Relaxed structures: P4/mmm CoPt(001) on I-42m Cu2CdSiTe4(001)

5 cells of CoPt(001) on 1 of Cu2CdSiTe4(001), with [2-10] along [100]; the film is strained by +2.4% and +2.4% in the plane and −2.7% along its normal. The learned potential PET-MAD placed the film on the substrate, for up to three pairs of terminations. DFT then relaxed up to 6 Å on each side of the interface, with the rest of the substrate held and the rest of the film rigid, and the same atoms of each slab alone.

The strained slab of P4/mmm CoPt(001) alone (20 Co and 20 Pt atoms), relaxed in r2SCAN+rVV10:
40
Lattice="6.1193 0 0 0 6.1193 0 0 0 25.92" pbc="T T F"
Co 3.442 0.376 6.691
Co 0.994 1.6 6.691
Co 4.666 2.824 6.691
Co 2.218 4.048 6.691
Co 5.89 5.272 6.691
Pt 5.278 0.988 8.456
Pt 2.83 2.212 8.456
Pt 0.383 3.436 8.456
Pt 4.054 4.66 8.456
Pt 1.606 5.884 8.456
Co 3.442 0.376 10.246
Co 0.994 1.6 10.246
Co 4.666 2.824 10.246
Co 2.218 4.048 10.246
Co 5.89 5.272 10.246
Pt 5.278 0.988 12.057
Pt 2.83 2.212 12.057
Pt 0.383 3.436 12.057
Pt 4.054 4.66 12.057
Pt 1.606 5.884 12.057
Co 3.442 0.376 13.863
Co 0.994 1.6 13.863
Co 4.666 2.824 13.863
Co 2.218 4.048 13.863
Co 5.89 5.272 13.863
Pt 5.278 0.988 15.669
Pt 2.83 2.212 15.669
Pt 0.383 3.436 15.669
Pt 4.054 4.66 15.669
Pt 1.606 5.884 15.669
Co 3.442 0.376 17.475
Co 0.994 1.6 17.475
Co 4.666 2.824 17.475
Co 2.218 4.048 17.475
Co 5.89 5.272 17.475
Pt 5.278 0.988 19.282
Pt 2.83 2.212 19.282
Pt 0.383 3.436 19.282
Pt 4.054 4.66 19.282
Pt 1.606 5.884 19.282

The interface (4 Cd, 20 Co, 8 Cu, 20 Pt, 4 Si and 16 Te atoms), relaxed in r2SCAN+rVV10:
72
Lattice="6.1193 0 0 0 6.1193 0 0 0 50.4" pbc="T T F"
Cu 3.054 0.032 7.471
Te 4.938 1.543 7.479
Te 1.202 4.6 7.475
Cd 3.054 3.055 9.015
Si 6.117 0.001 9.111
Te 1.423 1.406 10.685
Te 4.691 4.713 10.68
Cu 3.06 0 12.033
Cu 0 3.06 12.033
Te 4.465 1.655 13.389
Te 1.655 4.465 13.389
Cd 0 0 14.98
Si 3.06 3.06 14.98
Te 1.655 1.655 16.571
Te 4.465 4.465 16.571
Cu 3.06 0 17.927
Cu 0 3.06 17.927
Te 4.714 1.405 19.283
Te 1.405 4.714 19.283
Si 0 0 20.874
Cd 3.06 3.06 20.874
Te 1.405 1.405 22.465
Te 4.714 4.714 22.465
Cu 3.06 0 23.821
Cu 0 3.06 23.821
Te 4.432 1.632 25.146
Te 1.67 4.516 25.168
Si 2.788 2.848 26.789
Cd 0.122 0.15 26.886
Te 5.099 3.788 28.012
Cu 1.119 2.117 28.334
Te 3.179 0.382 28.507
Pt 5.166 1.093 30.207
Pt 3.925 4.702 30.328
Pt 1.412 5.971 30.306
Pt 2.701 2.317 30.418
Pt 0.284 3.522 30.366
Co 3.358 0.445 32.074
Co 0.834 1.671 32.103
Co 4.596 2.855 32.112
Co 2.048 4.161 32.091
Co 5.749 5.408 32.082
Pt 5.15 1.056 33.942
Pt 2.708 2.289 33.896
Pt 0.262 3.529 33.929
Pt 3.924 4.736 33.883
Pt 1.487 5.963 33.909
Co 3.318 0.454 35.707
Co 0.87 1.678 35.707
Co 4.541 2.901 35.707
Co 2.094 4.125 35.707
Co 5.765 5.349 35.707
Pt 5.153 1.066 37.513
Pt 2.706 2.29 37.513
Pt 0.258 3.513 37.513
Pt 3.929 4.737 37.513
Pt 1.482 5.961 37.513
Co 3.318 0.454 39.319
Co 0.87 1.678 39.319
Co 4.541 2.901 39.319
Co 2.094 4.125 39.319
Co 5.765 5.349 39.319
Pt 5.153 1.066 41.125
Pt 2.706 2.29 41.125
Pt 0.258 3.513 41.125
Pt 3.929 4.737 41.125
Pt 1.482 5.961 41.125
Co 3.318 0.454 42.931
Co 0.87 1.678 42.931
Co 4.541 2.901 42.931
Co 2.094 4.125 42.931
Co 5.765 5.349 42.931

The strained slab of P4/mmm CoPt(001) alone (20 Co and 20 Pt atoms), relaxed in r2SCAN+rVV10:
40
Lattice="6.1193 0 0 0 6.1193 0 0 0 25.92" pbc="T T F"
Pt 5.16 1.068 6.701
Pt 2.713 2.292 6.701
Pt 0.265 3.516 6.701
Pt 3.937 4.74 6.701
Pt 1.489 5.964 6.701
Co 3.325 0.456 8.396
Co 0.877 1.68 8.396
Co 4.548 2.904 8.396
Co 2.101 4.128 8.396
Co 5.772 5.352 8.396
Pt 5.16 1.068 10.29
Pt 2.713 2.292 10.29
Pt 0.265 3.516 10.29
Pt 3.936 4.74 10.29
Pt 1.489 5.963 10.29
Co 3.325 0.456 12.057
Co 0.877 1.68 12.057
Co 4.548 2.904 12.057
Co 2.101 4.128 12.057
Co 5.772 5.351 12.057
Pt 5.16 1.068 13.863
Pt 2.712 2.292 13.863
Pt 0.265 3.516 13.863
Pt 3.936 4.739 13.863
Pt 1.489 5.963 13.863
Co 3.325 0.456 15.669
Co 0.877 1.68 15.669
Co 4.548 2.904 15.669
Co 2.101 4.128 15.669
Co 5.772 5.351 15.669
Pt 5.16 1.068 17.475
Pt 2.712 2.292 17.475
Pt 0.265 3.516 17.475
Pt 3.936 4.739 17.475
Pt 1.489 5.963 17.475
Co 3.325 0.456 19.282
Co 0.877 1.68 19.282
Co 4.548 2.904 19.282
Co 2.101 4.128 19.282
Co 5.772 5.351 19.282
